Relaxed structures from a DFT study of these cases:
- P on Si's site in CoSi (P213)
- interstitial P in CoSi (P213)
- P on Co's site in CoSi (P213)

They can include metastable forms and reference structures, such as a clean host or a free molecule. Learned potentials proposed many of the starting structures, and made any amorphous part.

A periodic cell (Co108PSi108), relaxed in r2SCAN:
217
Lattice="13.1487 0 0 0 13.1487 0 0 0 13.1487" pbc="T T T"
Co 0.663 0.612 0.591
Co 5.039 0.624 0.614
Co 9.396 0.623 0.62
Si 1.528 2.874 0.647
Si 10.235 2.851 0.625
Co 5.024 5.026 0.63
Co 9.386 5.036 0.632
Co 0.641 9.403 0.635
Co 5.024 9.399 0.632
Co 9.399 9.412 0.633
Si 5.883 2.873 0.66
Co 0.627 5.014 0.665
Si 1.505 7.258 0.685
Si 5.887 7.259 0.679
Si 10.263 7.267 0.682
Si 1.517 11.614 0.658
Si 5.893 11.629 0.673
Si 10.271 11.637 0.675
Si 2.932 0.642 1.468
Si 7.246 0.663 1.485
Si 11.633 0.673 1.477
Co 3.769 2.804 1.532
Co 8.066 2.798 1.503
Si 2.899 5.091 1.485
Si 7.25 5.067 1.496
Si 11.618 5.064 1.527
Co 8.103 7.23 1.54
Si 2.885 9.444 1.499
Si 7.255 9.452 1.501
Si 11.641 9.471 1.491
Co 3.757 11.577 1.536
Co 8.123 11.592 1.543
Co 12.518 11.599 1.541
Co 12.517 2.805 1.568
Co 3.749 7.216 1.552
Co 12.505 7.228 1.556
Si 0.834 1.302 2.697
Co 10.093 3.677 2.694
Co 1.711 3.72 2.783
Co 5.929 3.742 2.821
Si 9.42 5.939 2.849
Co 1.563 8.133 2.826
Co 5.935 8.123 2.83
Co 10.302 8.179 2.804
Co 1.599 12.428 2.82
Co 5.94 12.492 2.824
Co 10.32 12.508 2.821
Si 5.085 1.487 2.864
Si 9.397 1.459 2.852
Si 0.695 5.901 2.873
Si 5.073 5.893 2.876
Si 0.702 10.272 2.867
Si 5.072 10.261 2.873
Si 9.442 10.289 2.875
Co 2.881 1.512 3.725
Co 7.202 1.532 3.744
Co 11.573 1.539 3.74
Si 3.756 3.685 3.699
Si 8.026 3.693 3.695
Co 11.559 6.218 3.743
Si 3.706 8.077 3.7
Si 8.074 8.095 3.696
Si 12.501 8.201 3.671
Co 2.849 10.304 3.748
Co 7.21 10.314 3.742
Co 11.599 10.341 3.74
Si 3.731 12.436 3.696
Si 8.07 12.446 3.691
Si 12.474 12.454 3.693
P 0.012 3.052 3.755
Co 2.83 5.94 3.758
Co 7.22 5.937 3.75
Si 11.51 4.191 4.107
Co 5.04 0.626 5.026
Co 9.379 0.597 5.033
Co 0.67 0.658 4.996
Co 0.586 5.018 5.014
Co 5.03 5.028 5.026
Co 9.481 5.008 4.985
Co 0.663 9.435 5.036
Co 5.027 9.401 5.025
Co 9.393 9.434 5.031
Si 5.898 2.873 5.067
Si 1.509 7.274 5.066
Si 5.892 7.261 5.068
Si 10.249 7.347 5.1
Si 1.522 11.641 5.073
Si 5.894 11.631 5.073
Si 10.271 11.637 5.074
Si 10.12 2.704 5.173
Si 1.69 2.824 5.225
Si 2.915 0.656 5.895
Si 7.243 0.668 5.899
Si 11.652 0.656 5.9
Co 12.454 2.855 5.901
Si 2.88 5.086 5.895
Si 7.266 5.07 5.887
Co 3.747 7.216 5.937
Co 8.133 7.209 5.938
Si 2.888 9.449 5.895
Si 7.253 9.453 5.894
Si 11.645 9.483 5.9
Co 3.753 11.59 5.938
Co 8.122 11.593 5.943
Co 12.518 11.612 5.932
Co 3.794 2.835 5.958
Co 8.076 2.833 5.958
Co 12.541 7.293 5.966
Si 11.649 5.263 6.105
Co 5.937 3.749 7.221
Co 10.309 3.741 7.235
Co 1.545 3.759 7.235
Co 1.561 8.137 7.223
Co 5.937 8.123 7.214
Co 10.318 8.148 7.239
Co 1.554 12.518 7.213
Co 5.933 12.497 7.221
Co 10.314 12.509 7.22
Si 0.675 1.509 7.263
Si 5.079 1.495 7.27
Si 9.422 1.487 7.298
Si 0.709 5.921 7.279
Si 5.072 5.891 7.261
Si 9.439 5.904 7.292
Si 0.692 10.284 7.267
Si 5.068 10.266 7.264
Si 9.447 10.281 7.273
Co 7.211 1.544 8.136
Co 2.833 1.556 8.121
Co 11.598 1.558 8.115
Si 3.706 3.704 8.097
Si 8.072 3.701 8.1
Si 12.462 3.7 8.103
Co 2.838 5.936 8.131
Co 7.217 5.935 8.127
Si 3.703 8.08 8.084
Si 8.075 8.086 8.089
Si 12.47 8.114 8.108
Co 2.834 10.315 8.128
Co 7.212 10.314 8.128
Co 11.598 10.328 8.133
Si 3.699 12.458 8.084
Si 8.076 12.455 8.089
Si 12.466 12.466 8.083
Co 11.604 5.974 8.196
Co 0.64 0.644 9.399
Co 5.024 0.635 9.402
Co 9.407 0.634 9.414
Co 0.638 5.029 9.414
Co 5.026 5.027 9.407
Co 9.404 5.026 9.42
Co 0.648 9.415 9.412
Co 5.024 9.401 9.404
Co 9.403 9.411 9.41
Si 1.51 11.645 9.446
Si 1.509 2.878 9.456
Si 5.889 2.877 9.451
Si 10.27 2.877 9.459
Si 1.511 7.265 9.461
Si 5.89 7.259 9.451
Si 10.26 7.275 9.475
Si 5.888 11.636 9.451
Si 10.272 11.641 9.455
Si 2.88 0.682 10.261
Si 7.258 0.679 10.272
Si 11.643 0.685 10.266
Co 3.743 2.83 10.313
Co 8.124 2.83 10.317
Co 12.506 2.834 10.319
Si 2.878 5.069 10.275
Si 7.258 5.071 10.274
Si 11.647 5.07 10.303
Co 3.744 7.211 10.317
Co 8.121 7.216 10.321
Co 12.516 7.22 10.331
Si 2.88 9.447 10.271
Si 7.257 9.45 10.272
Si 11.645 9.455 10.278
Co 3.744 11.592 10.309
Co 8.126 11.591 10.314
Co 12.512 11.598 10.312
Si 0.691 1.506 11.621
Si 5.071 1.5 11.627
Si 9.446 1.498 11.631
Co 1.549 3.746 11.597
Co 5.93 3.743 11.586
Co 10.312 3.74 11.599
Si 5.069 5.89 11.638
Si 9.45 5.895 11.645
Co 1.552 8.125 11.601
Co 5.933 8.123 11.593
Co 10.318 8.131 11.603
Si 0.688 10.268 11.637
Si 5.07 10.266 11.635
Si 9.45 10.272 11.64
Co 1.558 12.505 11.586
Co 5.935 12.499 11.587
Co 10.319 12.506 11.591
Si 0.679 5.889 11.659
Si 3.705 12.449 12.445
Si 12.46 12.455 12.447
Co 2.84 1.54 12.49
Co 7.209 1.539 12.491
Co 11.601 1.546 12.499
Si 3.703 3.695 12.454
Si 8.068 3.696 12.453
Si 12.459 3.696 12.473
Co 2.828 5.934 12.507
Co 7.212 5.937 12.503
Co 11.593 5.933 12.521
Si 3.699 8.077 12.458
Si 8.077 8.084 12.459
Si 12.461 8.08 12.469
Co 2.84 10.306 12.497
Co 7.214 10.313 12.502
Co 11.599 10.319 12.502
Si 8.077 12.453 12.452

A periodic cell (Co108PSi108), relaxed in r2SCAN:
217
Lattice="13.1487 0 0 0 13.1487 0 0 0 13.1487" pbc="T T T"
Co 0.551 0.648 0.263
Co 5.043 0.63 0.627
Co 9.373 0.651 0.616
Si 10.234 2.917 0.65
Co 0.625 5.039 0.624
Co 5.014 5.013 0.637
Co 9.384 5.048 0.628
Co 0.636 9.422 0.643
Co 5.035 9.4 0.639
Co 9.419 9.423 0.641
Si 1.561 11.621 0.606
Si 1.48 2.892 0.674
Si 5.874 2.872 0.681
Si 1.506 7.263 0.676
Si 5.891 7.256 0.683
Si 10.271 7.277 0.681
Si 5.905 11.633 0.677
Si 10.27 11.663 0.677
Si 11.518 0.778 1.42
Si 2.945 0.627 1.497
Si 7.248 0.688 1.499
Co 8.105 2.838 1.537
Co 12.454 2.891 1.524
Si 2.877 5.072 1.489
Si 7.246 5.073 1.502
Si 11.616 5.096 1.479
Co 3.75 7.201 1.545
Co 8.123 7.223 1.543
Co 12.507 7.228 1.548
Si 2.893 9.431 1.514
Si 7.27 9.451 1.505
Si 11.659 9.475 1.516
Co 3.758 11.568 1.518
Co 3.715 2.804 1.553
Co 8.132 11.601 1.55
Co 12.639 11.739 1.612
P 0.66 0.395 2.209
Co 5.923 3.733 2.826
Co 1.554 3.821 2.841
Co 10.256 3.773 2.81
Co 1.567 8.1 2.83
Co 5.952 8.11 2.827
Co 10.32 8.141 2.826
Co 5.952 12.491 2.83
Co 10.33 12.531 2.821
Si 5.067 1.492 2.878
Si 9.401 1.514 2.87
Si 0.678 5.918 2.876
Si 5.069 5.88 2.874
Si 9.426 5.913 2.87
Si 0.7 10.18 2.907
Si 5.094 10.243 2.879
Si 9.458 10.281 2.874
Co 1.788 12.163 2.996
Si 0.491 2.024 3.433
Co 2.814 1.496 3.74
Co 7.208 1.548 3.741
Si 3.703 3.685 3.692
Si 8.059 3.706 3.695
Si 12.303 3.869 3.708
Co 7.21 5.936 3.741
Co 11.565 5.985 3.735
Si 3.732 8.041 3.702
Si 8.085 8.083 3.696
Si 12.466 8.087 3.703
Co 7.229 10.314 3.743
Co 11.607 10.309 3.736
Si 8.082 12.46 3.695
Co 11.501 1.577 3.786
Co 2.836 5.929 3.753
Co 2.926 10.21 3.808
Si 3.828 12.381 3.752
Si 12.38 12.429 3.845
Co 5.04 0.636 5.036
Co 9.393 0.629 5.023
Co 0.645 5.037 5.033
Co 5.025 5.014 5.021
Co 9.393 5.038 5.018
Co 5.052 9.38 5.043
Co 9.405 9.409 5.023
Co 0.648 0.585 5.13
Si 5.897 2.876 5.066
Si 10.233 2.896 5.077
Si 1.516 7.248 5.082
Si 5.901 7.248 5.074
Si 10.262 7.274 5.077
Co 0.644 9.37 5.058
Si 5.919 11.622 5.088
Si 10.253 11.625 5.083
Si 1.639 2.943 5.198
Si 1.532 11.552 5.166
Si 2.903 0.655 5.901
Si 7.26 0.685 5.894
Si 11.617 0.702 5.93
Co 3.771 2.833 5.947
Co 8.115 2.835 5.935
Co 12.526 2.85 5.9
Si 2.897 5.085 5.908
Si 7.256 5.071 5.89
Si 11.632 5.094 5.901
Co 3.763 7.2 5.948
Co 8.128 7.214 5.937
Co 12.504 7.218 5.942
Si 2.911 9.408 5.927
Si 7.268 9.443 5.895
Si 11.636 9.44 5.896
Co 8.127 11.595 5.941
Co 3.78 11.563 5.968
Co 12.495 11.578 5.972
Co 5.936 3.743 7.214
Co 10.31 3.75 7.205
Co 1.558 8.112 7.227
Co 5.946 8.115 7.22
Co 10.312 8.127 7.219
Co 1.571 12.488 7.243
Co 5.944 12.505 7.221
Co 10.305 12.507 7.221
Si 0.686 1.513 7.27
Si 5.078 1.499 7.267
Si 9.438 1.51 7.259
Co 1.558 3.767 7.251
Si 0.685 5.901 7.267
Si 5.079 5.884 7.268
Si 9.445 5.894 7.261
Si 0.687 10.249 7.28
Si 5.089 10.254 7.278
Si 9.447 10.266 7.265
Co 2.842 1.552 8.122
Co 7.214 1.554 8.127
Co 11.59 1.566 8.111
Si 3.715 3.7 8.091
Si 8.075 3.703 8.079
Si 12.456 3.712 8.063
Co 2.838 5.934 8.133
Co 7.216 5.934 8.127
Co 11.591 5.943 8.122
Si 3.711 8.068 8.092
Si 8.082 8.077 8.085
Si 12.46 8.079 8.085
Co 2.843 10.299 8.134
Co 7.223 10.313 8.132
Co 11.591 10.309 8.127
Si 3.714 12.451 8.093
Si 8.077 12.462 8.083
Si 12.454 12.46 8.082
Co 0.639 0.639 9.373
Co 5.031 0.638 9.405
Co 9.395 0.643 9.396
Si 1.516 2.9 9.427
Si 10.256 2.888 9.436
Co 0.632 5.035 9.404
Co 5.027 5.024 9.41
Co 9.397 5.031 9.4
Co 0.64 9.393 9.409
Co 5.032 9.397 9.411
Co 9.404 9.403 9.408
Si 1.509 11.623 9.435
Si 10.258 11.638 9.438
Si 5.889 2.878 9.451
Si 1.509 7.255 9.456
Si 5.894 7.255 9.456
Si 10.268 7.262 9.452
Si 5.896 11.636 9.453
Si 2.895 0.681 10.247
Si 11.625 0.699 10.238
Si 7.256 0.687 10.269
Co 3.744 2.831 10.314
Co 8.115 2.84 10.307
Co 12.487 2.867 10.275
Si 2.882 5.073 10.271
Si 7.255 5.073 10.273
Si 11.632 5.086 10.263
Co 3.748 7.209 10.32
Co 8.126 7.217 10.319
Co 12.506 7.221 10.317
Si 2.885 9.437 10.268
Si 7.262 9.447 10.274
Si 11.638 9.444 10.267
Co 3.756 11.581 10.311
Co 8.123 11.594 10.315
Co 12.499 11.58 10.283
Si 0.728 1.573 11.468
Co 1.584 12.494 11.533
Si 5.066 1.505 11.637
Si 9.424 1.516 11.616
Co 5.925 3.743 11.595
Co 1.556 3.76 11.577
Co 10.297 3.764 11.573
Si 0.682 5.901 11.636
Si 5.068 5.886 11.644
Si 9.445 5.902 11.637
Co 1.553 8.125 11.597
Co 5.94 8.121 11.599
Co 10.319 8.136 11.596
Si 0.689 10.265 11.625
Si 5.08 10.263 11.64
Si 9.449 10.272 11.64
Co 5.938 12.507 11.592
Co 10.289 12.512 11.569
Si 12.406 12.444 12.347
Co 11.545 1.606 12.442
Si 12.454 3.719 12.432
Si 3.71 12.451 12.443
Co 2.825 1.545 12.502
Co 7.208 1.559 12.5
Si 3.691 3.691 12.463
Si 8.066 3.709 12.453
Co 2.828 5.935 12.504
Co 7.209 5.94 12.507
Co 11.591 5.955 12.496
Si 3.706 8.07 12.464
Si 8.085 8.086 12.465
Si 12.465 8.092 12.462
Co 2.852 10.281 12.486
Co 7.221 10.313 12.507
Co 11.6 10.337 12.526
Si 8.071 12.46 12.455

A periodic cell (Co107PSi108), relaxed in r2SCAN:
216
Lattice="13.1487 0 0 0 13.1487 0 0 0 13.1487" pbc="T T T"
Co 5.073 0.633 0.614
Co 9.386 0.65 0.621
Co 5.02 5.021 0.639
Co 9.396 5.034 0.637
Co 0.619 5.06 0.645
Co 5.047 9.385 0.633
Co 9.412 9.411 0.635
P 0.983 0.356 0.67
Si 5.899 2.889 0.681
Si 10.257 2.9 0.675
Si 1.506 3.002 0.693
Si 1.511 7.25 0.688
Si 5.9 7.25 0.686
Si 10.272 7.266 0.683
Co 0.63 9.368 0.657
Si 5.922 11.623 0.684
Si 10.256 11.648 0.676
Si 1.628 11.359 0.754
Si 7.273 0.688 1.508
Si 11.587 0.717 1.454
Co 3.746 2.84 1.541
Co 8.124 2.841 1.549
Si 2.878 5.078 1.518
Si 7.258 5.073 1.507
Si 11.623 5.088 1.506
Si 2.936 9.386 1.526
Si 7.271 9.444 1.507
Si 11.639 9.461 1.508
Co 12.54 11.671 1.516
Si 3.132 0.655 1.634
Co 12.512 2.837 1.555
Co 3.754 7.199 1.554
Co 8.13 7.216 1.552
Co 12.505 7.22 1.558
Co 3.801 11.552 1.574
Co 8.128 11.596 1.551
Co 1.562 12.569 2.725
Co 1.542 3.748 2.848
Co 5.937 3.745 2.836
Co 10.316 3.751 2.828
Co 1.557 8.122 2.839
Co 5.943 8.118 2.835
Co 10.32 8.132 2.831
Co 5.946 12.514 2.832
Co 10.317 12.513 2.819
Si 5.116 1.537 2.903
Si 9.449 1.513 2.868
Si 0.68 5.901 2.889
Si 5.074 5.887 2.884
Si 9.447 5.896 2.879
Si 0.664 10.256 2.887
Si 5.095 10.254 2.891
Si 9.454 10.274 2.874
Si 0.669 1.589 2.989
Co 7.231 1.553 3.75
Co 11.6 1.553 3.724
Si 3.702 3.701 3.704
Si 8.081 3.703 3.7
Si 12.441 3.728 3.708
Co 2.831 5.93 3.749
Co 7.215 5.936 3.747
Co 11.59 5.946 3.746
Si 3.705 8.069 3.711
Si 8.086 8.08 3.7
Si 12.46 8.083 3.704
Co 2.818 10.325 3.741
Co 7.224 10.316 3.748
Co 11.606 10.329 3.729
Si 3.723 12.438 3.728
Si 8.087 12.463 3.699
Si 12.457 12.479 3.687
Co 2.853 1.54 3.751
Co 0.646 0.628 5.032
Co 5.031 0.641 5.032
Co 9.412 0.643 5.015
Co 0.64 5.025 5.027
Co 5.022 5.02 5.027
Co 9.405 5.025 5.019
Co 0.64 9.409 5.025
Co 5.025 9.403 5.027
Co 9.412 9.411 5.02
Si 1.519 2.884 5.089
Si 5.896 2.88 5.079
Si 10.272 2.877 5.063
Si 1.508 7.261 5.075
Si 5.893 7.257 5.074
Si 10.271 7.265 5.071
Si 1.506 11.64 5.072
Si 5.898 11.64 5.075
Si 10.273 11.645 5.062
Si 2.884 0.683 5.901
Si 7.265 0.684 5.894
Si 11.64 0.686 5.884
Co 3.743 2.829 5.938
Co 8.126 2.833 5.934
Co 12.509 2.831 5.928
Si 2.878 5.069 5.897
Si 7.26 5.069 5.892
Si 11.639 5.077 5.89
Co 3.744 7.213 5.938
Co 8.128 7.216 5.935
Co 12.511 7.22 5.937
Si 2.877 9.449 5.89
Si 7.265 9.45 5.892
Si 11.642 9.457 5.888
Co 3.741 11.593 5.937
Co 8.13 11.599 5.933
Co 12.511 11.601 5.925
Co 1.548 3.744 7.221
Co 5.928 3.743 7.218
Co 10.312 3.747 7.204
Co 1.552 8.131 7.217
Co 5.935 8.126 7.214
Co 10.319 8.133 7.212
Co 1.55 12.512 7.218
Co 5.93 12.509 7.216
Co 10.317 12.511 7.207
Si 0.68 1.508 7.264
Si 5.065 1.505 7.268
Si 9.446 1.508 7.251
Si 0.684 5.894 7.262
Si 5.066 5.888 7.264
Si 9.449 5.893 7.258
Si 0.685 10.277 7.263
Si 5.068 10.27 7.26
Si 9.452 10.274 7.257
Co 2.825 1.549 8.139
Co 7.207 1.552 8.126
Co 11.59 1.555 8.111
Si 3.693 3.693 8.086
Si 8.074 3.701 8.076
Si 12.455 3.709 8.066
Co 2.828 5.932 8.129
Co 7.211 5.936 8.124
Co 11.595 5.943 8.121
Si 3.697 8.077 8.081
Si 8.082 8.081 8.079
Si 12.463 8.088 8.081
Co 2.829 10.321 8.13
Co 7.213 10.316 8.124
Co 11.601 10.327 8.127
Si 3.694 12.462 8.085
Si 8.075 12.461 8.075
Si 12.46 12.465 8.076
Co 0.64 0.63 9.409
Co 5.007 0.634 9.416
Co 9.391 0.641 9.391
Si 1.497 2.879 9.447
Si 10.253 2.884 9.435
Co 0.636 5.024 9.406
Co 5.012 5.013 9.407
Co 9.396 5.029 9.401
Si 1.504 7.26 9.45
Si 5.888 7.255 9.447
Si 10.27 7.264 9.447
Co 0.641 9.411 9.411
Co 5.023 9.403 9.402
Co 9.409 9.409 9.402
Si 5.881 11.637 9.446
Si 10.263 11.642 9.44
Si 5.875 2.872 9.451
Si 1.508 11.645 9.465
Si 11.614 0.691 10.238
Si 2.856 0.666 10.294
Si 7.251 0.685 10.265
Co 3.723 2.804 10.349
Co 8.111 2.837 10.307
Co 12.473 2.861 10.276
Si 2.869 5.059 10.275
Si 7.252 5.069 10.268
Si 11.631 5.081 10.264
Co 3.744 7.201 10.312
Co 8.126 7.213 10.314
Co 12.508 7.218 10.314
Si 2.879 9.437 10.262
Si 7.262 9.445 10.264
Si 11.644 9.461 10.273
Co 3.723 11.602 10.327
Co 8.118 11.594 10.309
Co 12.523 11.609 10.339
Si 0.61 1.534 11.559
Si 5.073 1.5 11.637
Si 9.421 1.517 11.62
Co 1.535 3.73 11.603
Co 5.925 3.738 11.595
Co 10.308 3.751 11.584
Si 0.678 5.891 11.636
Si 5.067 5.881 11.64
Si 9.447 5.895 11.638
Co 1.554 8.118 11.596
Co 5.944 8.113 11.59
Co 10.322 8.132 11.593
Si 5.089 10.256 11.627
Si 9.453 10.273 11.635
Co 5.934 12.499 11.59
Co 10.287 12.518 11.571
Si 0.686 10.262 11.656
Co 1.519 12.547 11.732
Si 12.385 12.527 12.448
Co 7.213 1.557 12.503
Co 11.562 1.578 12.475
Si 3.693 3.689 12.467
Si 8.074 3.706 12.455
Si 12.458 3.695 12.465
Co 2.825 5.924 12.508
Co 7.212 5.933 12.505
Co 11.591 5.938 12.506
Si 3.715 8.053 12.455
Si 8.086 8.077 12.46
Si 12.458 8.077 12.457
Co 2.884 10.262 12.48
Co 7.225 10.309 12.501
Co 11.602 10.34 12.52
Si 3.734 12.428 12.475
Si 8.073 12.461 12.452
Co 2.714 1.51 12.624

A periodic cell (Co107PSi108), relaxed in r2SCAN:
216
Lattice="13.1487 0 0 0 13.1487 0 0 0 13.1487" pbc="T T T"
Co 5.06 0.646 0.615
Co 9.385 0.64 0.621
Co 5.03 5.035 0.642
Co 9.411 5.016 0.638
Co 0.615 5.06 0.646
Co 0.621 9.385 0.64
Co 5.019 9.409 0.637
Co 9.398 9.398 0.634
Si 1.477 11.533 0.648
Si 5.91 2.896 0.683
Si 10.272 2.872 0.666
Si 1.627 3.1 0.695
Si 1.508 7.266 0.686
Si 5.895 7.266 0.684
Si 10.269 7.255 0.682
Si 5.892 11.635 0.68
Si 10.244 11.628 0.671
P 0.827 0.827 0.827
Si 11.533 0.648 1.477
Si 7.266 0.686 1.508
Co 12.617 2.701 1.522
Si 2.9 5.117 1.54
Si 7.267 5.074 1.506
Si 11.637 5.071 1.502
Si 2.875 9.446 1.504
Si 7.256 9.448 1.503
Si 11.625 9.439 1.503
Co 3.737 11.595 1.547
Co 12.49 11.603 1.538
Si 3.1 0.695 1.627
Co 8.134 2.836 1.551
Co 3.778 2.876 1.557
Co 3.749 7.232 1.554
Co 8.128 7.214 1.551
Co 12.505 7.215 1.555
Co 8.117 11.593 1.55
Co 1.522 12.617 2.701
Co 10.343 3.731 2.806
Co 5.947 3.756 2.839
Co 1.551 8.134 2.836
Co 5.935 8.132 2.832
Co 10.313 8.12 2.831
Co 5.933 12.515 2.827
Co 10.291 12.49 2.84
Si 5.117 1.54 2.9
Si 9.446 1.504 2.875
Co 1.557 3.778 2.876
Si 0.683 5.91 2.896
Si 5.079 5.903 2.884
Si 9.451 5.884 2.874
Si 0.666 10.272 2.872
Si 5.066 10.276 2.874
Si 9.441 10.262 2.874
Si 0.695 1.627 3.1
Co 11.595 1.547 3.737
Co 7.232 1.554 3.749
Si 3.718 3.718 3.718
Si 8.09 3.701 3.698
Si 12.455 3.713 3.703
Co 7.22 5.935 3.746
Co 11.595 5.931 3.74
Si 3.698 8.09 3.701
Si 8.08 8.079 3.697
Si 12.456 8.082 3.7
Co 2.806 10.343 3.731
Co 7.209 10.316 3.743
Co 11.591 10.319 3.735
Si 3.703 12.455 3.713
Si 8.073 12.458 3.701
Si 12.452 12.473 3.689
Co 2.876 1.557 3.778
Co 2.839 5.947 3.756
Co 5.035 0.642 5.03
Co 9.409 0.637 5.019
Co 0.642 5.03 5.035
Co 5.032 5.032 5.032
Co 9.41 5.018 5.019
Co 0.638 9.411 5.016
Co 5.019 9.41 5.018
Co 9.405 9.402 5.02
Co 0.646 0.615 5.06
Si 1.54 2.9 5.117
Si 5.903 2.884 5.079
Si 10.276 2.874 5.066
Si 1.506 7.267 5.074
Si 5.893 7.265 5.07
Si 10.27 7.256 5.067
Si 1.502 11.637 5.071
Si 5.891 11.642 5.07
Si 10.266 11.635 5.07
Si 2.896 0.683 5.91
Si 7.266 0.684 5.895
Si 11.635 0.68 5.892
Co 3.756 2.839 5.947
Co 8.132 2.832 5.935
Co 12.515 2.827 5.933
Si 2.884 5.079 5.903
Si 7.265 5.07 5.893
Si 11.642 5.07 5.891
Co 3.746 7.22 5.935
Co 8.128 7.213 5.934
Co 12.508 7.214 5.932
Si 7.26 9.449 5.888
Si 11.639 9.448 5.885
Si 2.874 9.451 5.884
Co 3.74 11.595 5.931
Co 8.123 11.595 5.935
Co 12.507 11.592 5.925
Co 1.554 3.749 7.232
Co 5.935 3.746 7.22
Co 10.316 3.743 7.209
Co 1.551 8.128 7.214
Co 5.934 8.128 7.213
Co 10.315 8.124 7.21
Co 1.555 12.505 7.215
Co 5.932 12.508 7.214
Co 10.314 12.504 7.211
Si 0.686 1.508 7.266
Si 5.074 1.506 7.267
Si 9.448 1.503 7.256
Si 0.684 5.895 7.266
Si 5.07 5.893 7.265
Si 9.449 5.888 7.26
Si 0.682 10.269 7.255
Si 5.067 10.27 7.256
Si 9.446 10.267 7.257
Co 2.836 1.551 8.134
Co 7.214 1.551 8.128
Co 11.593 1.55 8.117
Si 3.701 3.698 8.09
Si 8.079 3.697 8.08
Si 12.458 3.701 8.073
Co 2.832 5.935 8.132
Co 7.213 5.934 8.128
Co 11.595 5.935 8.123
Si 3.697 8.08 8.079
Si 8.079 8.079 8.079
Si 12.459 8.078 8.076
Co 2.831 10.313 8.12
Co 7.21 10.315 8.124
Co 11.593 10.314 8.119
Si 3.7 12.456 8.082
Si 8.076 12.459 8.078
Si 12.457 12.452 8.071
Co 0.64 0.621 9.385
Co 5.016 0.638 9.411
Co 9.398 0.634 9.398
Si 1.504 2.875 9.446
Si 10.262 2.874 9.441
Co 0.637 5.019 9.409
Co 5.018 5.019 9.41
Co 9.402 5.02 9.405
Si 1.503 7.256 9.448
Si 5.888 7.26 9.449
Si 10.267 7.257 9.446
Co 0.634 9.398 9.398
Co 5.02 9.405 9.402
Co 9.403 9.403 9.403
Si 1.503 11.625 9.439
Si 5.885 11.639 9.448
Si 10.266 11.635 9.447
Si 5.884 2.874 9.451
Si 11.628 0.671 10.244
Si 2.872 0.666 10.272
Si 7.255 0.682 10.269
Co 3.731 2.806 10.343
Co 8.12 2.831 10.313
Co 12.49 2.84 10.291
Si 2.874 5.066 10.276
Si 7.256 5.067 10.27
Si 11.635 5.07 10.266
Co 3.743 7.209 10.316
Co 8.124 7.21 10.315
Co 12.504 7.211 10.314
Si 2.874 9.441 10.262
Si 7.257 9.446 10.267
Si 11.635 9.447 10.266
Co 3.735 11.591 10.319
Co 8.119 11.593 10.314
Co 12.509 11.587 10.315
Si 0.648 1.477 11.533
Si 5.071 1.502 11.637
Si 9.439 1.503 11.625
Co 1.547 3.737 11.595
Co 5.931 3.74 11.595
Co 10.319 3.735 11.591
Si 0.68 5.892 11.635
Si 5.07 5.891 11.642
Si 9.448 5.885 11.639
Co 1.55 8.117 11.593
Co 5.935 8.123 11.595
Co 10.314 8.119 11.593
Si 0.671 10.244 11.628
Si 5.07 10.266 11.635
Si 9.447 10.266 11.635
Co 1.538 12.49 11.603
Co 5.925 12.507 11.592
Co 10.315 12.509 11.587
Co 11.603 1.538 12.49
Co 7.215 1.555 12.505
Si 3.713 3.703 12.455
Si 8.082 3.7 12.456
Si 12.473 3.689 12.452
Co 2.827 5.933 12.515
Co 7.214 5.932 12.508
Co 11.592 5.925 12.507
Si 3.701 8.073 12.458
Si 8.078 8.076 12.459
Si 12.452 8.071 12.457
Co 2.84 10.291 12.49
Co 7.211 10.314 12.504
Co 11.587 10.315 12.509
Si 3.689 12.452 12.473
Si 8.071 12.457 12.452
Si 12.478 12.478 12.478
Co 2.701 1.522 12.617
